Relaxed surfaces of GeO2 (P2/m)

Miller indices refer to the conventional cell with roughly a = 13.7 Å, b = 2.9 Å, c = 4.5 Å, beta = 92.4°. A slab's termination, or an adsorbate's site, needn't be the most stable one. Unless it was free, the lattice is the bulk crystal's, which may come from another functional.

A (001) slab (18 Ge and 36 O atoms), relaxed in r2SCAN with the first 20 atoms held:
54
Lattice="2.8684 0 0 0 13.7164 0 0 0 26.9698" pbc="T T F"
O 0 12.614 11.095
O 1.434 5.512 11.412
O 0 8 11.536
O 1.434 1.105 11.558
O 1.434 10.419 11.65
Ge 0 4.63 12.287
Ge 0 0.269 12.436
Ge 1.434 7.127 12.436
Ge 0 9.624 12.584
O 1.434 3.836 13.221
O 0 6.254 13.335
O 1.434 13.149 13.313
O 1.434 8.742 13.459
O 0 1.641 13.776
O 0 10.985 13.89
Ge 1.434 2.528 14.599
Ge 1.434 11.86 14.734
O 0 3.404 15.444
O 0 12.748 15.557
O 1.434 5.647 15.875
O 1.434 5.15 6.837
O 0 7.768 6.767
O 1.434 0.766 7.016
O 1.434 10.418 7.078
Ge 1.434 7.137 7.728
Ge 0 4.607 7.906
Ge 0 9.704 7.903
Ge 0 0.216 7.985
O 1.434 3.647 8.702
O 0 6.202 8.73
O 1.434 8.623 8.765
O 1.434 12.955 8.829
O 0 1.522 9.324
O 0 10.818 9.447
Ge 1.434 2.376 10.165
Ge 1.434 11.702 10.249
O 0 3.29 10.958
O 1.434 1.241 15.997
O 0 8.125 16.018
O 1.434 10.55 16.138
Ge 0 4.78 16.736
Ge 0 0.42 16.878
Ge 1.434 7.264 16.919
Ge 0 9.754 17.083
O 1.434 3.984 17.684
O 1.434 13.25 17.725
O 0 6.365 17.812
O 1.434 8.837 17.953
O 0 1.684 18.245
O 0 11.018 18.441
Ge 1.434 2.752 19.054
Ge 1.434 12.119 19.168
O 0 3.248 20.028
O 0 12.687 20.118

A (100) slab (6 Ge and 12 O atoms), relaxed in r2SCAN with the first 7 atoms held:
18
Lattice="2.8684 0 0 0 4.4644 0 0 0 26.9261" pbc="T T F"
O 1.434 0.48 11.163
O 0 2.688 11.661
Ge 1.434 1.817 12.511
O 0 0.968 13.374
O 1.434 3.2 13.842
Ge 0 4.051 14.705
O 1.434 0.438 15.567
O 0 3.48 6.883
Ge 1.434 4.036 7.844
O 0 0.607 8.728
O 1.434 3.123 9.47
Ge 0 4.042 10.341
O 0 2.67 16.04
Ge 1.434 1.823 16.9
O 0 0.91 17.728
O 1.434 3.06 18.3
Ge 0 4.136 19.084
O 1.434 0.185 20.059

A (101) slab (18 Ge and 36 O atoms), relaxed in r2SCAN with the first 20 atoms held:
54
Lattice="2.8684 0 0 0 14.552 0 0 0 27.264" pbc="T T F"
O 0 10.462 11.268
O 0 2.772 11.392
O 1.434 8.125 11.902
Ge 0 4.489 12.247
O 1.434 0.853 12.593
O 0 6.206 13.103
O 0 13.068 13.227
O 1.434 3.962 13.339
Ge 1.434 7.303 13.614
Ge 0 0.384 13.726
O 1.434 10.662 13.872
O 0 8.396 14.149
Ge 1.434 12.513 14.35
O 0 2.079 14.552
O 1.434 14.364 14.829
Ge 0 10.091 14.975
Ge 1.434 3.172 15.087
O 1.434 6.513 15.362
O 0 11.959 15.474
O 0 4.269 15.598
O 1.434 3.225 6.877
Ge 0 3.067 7.971
O 1.434 13.96 8.309
O 0 4.888 8.672
O 0 11.492 8.943
O 1.434 2.55 9.155
Ge 0 13.479 9.291
Ge 1.434 5.795 9.505
O 1.434 9.147 9.655
O 0 6.944 9.789
Ge 1.434 11.098 10.086
O 0 0.606 10.328
O 1.434 12.862 10.544
Ge 0 8.7 10.776
Ge 1.434 1.628 10.859
O 1.434 5.043 11.132
O 1.434 9.616 16.118
Ge 0 5.961 16.447
O 1.434 2.324 16.79
O 0 7.635 17.38
O 1.434 5.431 17.524
O 0 14.481 17.477
Ge 1.434 8.852 17.772
Ge 0 1.791 17.947
O 1.434 12.085 18.277
O 0 9.667 18.566
Ge 1.434 13.916 18.63
O 0 3.47 18.816
O 1.434 1.256 19.045
Ge 1.434 4.695 19.236
Ge 0 11.612 19.603
O 0 13.515 19.822
O 0 5.544 19.957
O 1.434 11.069 20.537
